Relaxed structures: P6/mmm Li3N(10-10) on F-43m AlSb(110)

6 cells of Li3N(10-10) on 3 of AlSb(110), with [0001] along [1-1-2]; the film is strained by −1.4% and −2.0% in the plane and +1.0% along its normal. The learned potential PET-MAD placed the film on the substrate, for up to three pairs of terminations. DFT then relaxed up to 6 Å on each side of the interface, with the rest of the substrate held and the rest of the film rigid, and the same atoms of each slab alone.

The strained slab of P6/mmm Li3N(10-10) alone (144 Li and 48 N atoms), relaxed in r2SCAN+rVV10:
192
Lattice="4.3594 6.1652 0 -8.7189 6.1652 0 0 0 38.4" pbc="T T F"
Li 0.036 2.196 7.156
Li -2.87 4.249 7.159
Li 2.204 5.274 7.157
Li -5.777 6.307 7.157
Li -0.696 7.331 7.157
Li -3.602 9.391 7.157
Li -3.243 6.806 8.148
Li -3.97 11.948 8.146
N -1.427 3.209 8.213
Li -0.337 4.753 8.16
N -4.334 5.264 8.216
N 0.753 6.293 8.218
N -7.24 7.32 8.214
Li 1.849 7.832 8.154
N -2.155 8.347 8.213
Li -6.146 8.86 8.154
Li -1.059 9.885 8.153
N -5.059 10.404 8.213
Li -0.012 2.134 9.247
Li 2.178 5.223 9.249
Li -5.835 6.229 9.25
Li -0.732 7.274 9.249
Li -3.64 9.334 9.247
Li -2.923 4.182 9.25
Li -1.349 3.329 10.287
Li -4.25 5.389 10.284
Li 0.829 6.403 10.284
Li -7.157 7.441 10.284
Li -2.085 8.451 10.282
Li -4.978 10.518 10.287
N 0.06 2.235 11.331
Li 1.151 3.772 11.334
N -2.847 4.287 11.329
N 2.242 5.316 11.328
Li -1.754 5.822 11.336
N -5.754 6.343 11.33
Li 3.332 6.855 11.334
N -0.668 7.368 11.329
Li -4.665 7.881 11.333
Li 0.421 8.908 11.335
N -3.573 9.424 11.329
Li -2.478 10.959 11.336
Li -1.419 3.229 12.345
Li -4.325 5.284 12.345
Li 0.761 6.311 12.345
Li -7.232 7.339 12.345
Li -2.146 8.366 12.345
Li -5.052 10.421 12.345
Li 0.034 2.201 13.418
Li -2.872 4.256 13.418
Li 2.214 5.284 13.418
Li -5.779 6.311 13.418
Li -0.693 7.339 13.418
Li -3.599 9.394 13.418
N -1.42 3.223 14.458
Li -0.328 4.765 14.458
N -4.327 5.279 14.458
N 0.759 6.306 14.458
Li -3.234 6.82 14.458
N -7.233 7.333 14.458
Li 1.852 7.848 14.458
N -2.147 8.361 14.458
Li -6.14 8.875 14.458
Li -1.054 9.903 14.458
N -5.053 10.416 14.458
Li -3.96 11.958 14.458
Li 0.034 2.201 15.502
Li -2.872 4.256 15.502
Li 2.214 5.284 15.502
Li -5.778 6.311 15.502
Li -0.692 7.339 15.502
Li -3.599 9.394 15.502
Li -1.419 3.228 16.574
Li -4.325 5.284 16.574
Li 0.761 6.311 16.574
Li -7.232 7.339 16.574
Li -2.146 8.366 16.574
Li -5.052 10.421 16.574
N 0.033 2.196 17.614
Li 1.126 3.738 17.615
N -2.874 4.251 17.614
N 2.212 5.279 17.614
Li -1.781 5.793 17.615
N -5.78 6.306 17.614
Li 3.305 6.82 17.615
N -0.694 7.333 17.614
Li -4.687 7.848 17.615
Li 0.399 8.875 17.615
N -3.6 9.389 17.614
Li -2.507 10.93 17.615
Li -1.419 3.229 18.658
Li -4.325 5.284 18.658
Li 0.761 6.311 18.658
Li -7.232 7.339 18.658
Li -2.146 8.366 18.658
Li -5.052 10.421 18.658
Li 0.034 2.201 19.731
Li -2.872 4.256 19.731
Li 2.214 5.284 19.731
Li -5.779 6.311 19.731
Li -0.693 7.339 19.731
Li -3.599 9.394 19.731
N -1.42 3.223 20.771
Li -0.328 4.765 20.772
N -4.327 5.279 20.771
N 0.759 6.306 20.771
Li -3.234 6.82 20.772
N -7.233 7.333 20.771
Li 1.852 7.848 20.772
N -2.147 8.361 20.771
Li -6.14 8.875 20.772
Li -1.054 9.903 20.772
N -5.053 10.416 20.771
Li -3.96 11.958 20.772
Li 0.034 2.201 21.815
Li -2.872 4.256 21.815
Li 2.214 5.284 21.815
Li -5.778 6.311 21.815
Li -0.692 7.339 21.815
Li -3.599 9.394 21.815
Li -1.419 3.228 22.888
Li -4.325 5.284 22.888
Li 0.761 6.311 22.888
Li -7.232 7.339 22.888
Li -2.146 8.366 22.888
Li -5.052 10.421 22.888
N 0.033 2.196 23.928
Li 1.126 3.738 23.929
N -2.874 4.251 23.928
N 2.212 5.279 23.928
Li -1.781 5.793 23.929
N -5.78 6.306 23.928
Li 3.305 6.82 23.929
N -0.694 7.333 23.928
Li -4.687 7.848 23.929
Li 0.399 8.875 23.929
N -3.6 9.389 23.928
Li -2.507 10.93 23.929
Li -1.419 3.229 24.972
Li -4.325 5.284 24.972
Li 0.761 6.311 24.972
Li -7.232 7.339 24.972
Li -2.146 8.366 24.972
Li -5.052 10.421 24.972
Li 0.034 2.201 26.045
Li -2.872 4.256 26.045
Li 2.214 5.284 26.045
Li -5.779 6.311 26.045
Li -0.693 7.339 26.045
Li -3.599 9.394 26.045
N -1.421 3.226 27.064
Li -0.327 4.767 27.067
N -4.327 5.281 27.064
N 0.759 6.308 27.064
Li -3.233 6.822 27.067
N -7.233 7.336 27.064
Li 1.853 7.85 27.067
N -2.147 8.363 27.064
Li -6.139 8.877 27.067
Li -1.053 9.905 27.067
N -5.053 10.418 27.064
Li -3.96 11.96 27.067
Li 0.029 2.201 28.105
Li -2.877 4.256 28.105
Li 2.209 5.284 28.105
Li -5.783 6.311 28.105
Li -0.697 7.339 28.105
Li -3.604 9.394 28.105
Li -1.42 3.23 29.155
Li -4.326 5.285 29.155
Li 0.76 6.313 29.155
Li -7.232 7.34 29.155
Li -2.146 8.368 29.155
Li -5.053 10.423 29.155
N 0.034 2.202 30.179
Li 1.129 3.742 30.236
N -2.872 4.257 30.179
N 2.214 5.284 30.179
Li -1.777 5.797 30.236
N -5.778 6.312 30.179
Li 3.309 6.824 30.236
N -0.692 7.339 30.179
Li -4.683 7.852 30.236
Li 0.403 8.879 30.236
N -3.598 9.394 30.179
Li -2.504 10.934 30.236
Li -1.419 3.228 31.244
Li -4.325 5.283 31.244
Li 0.761 6.31 31.244
Li -7.231 7.338 31.244
Li -2.145 8.365 31.244
Li -5.052 10.42 31.244
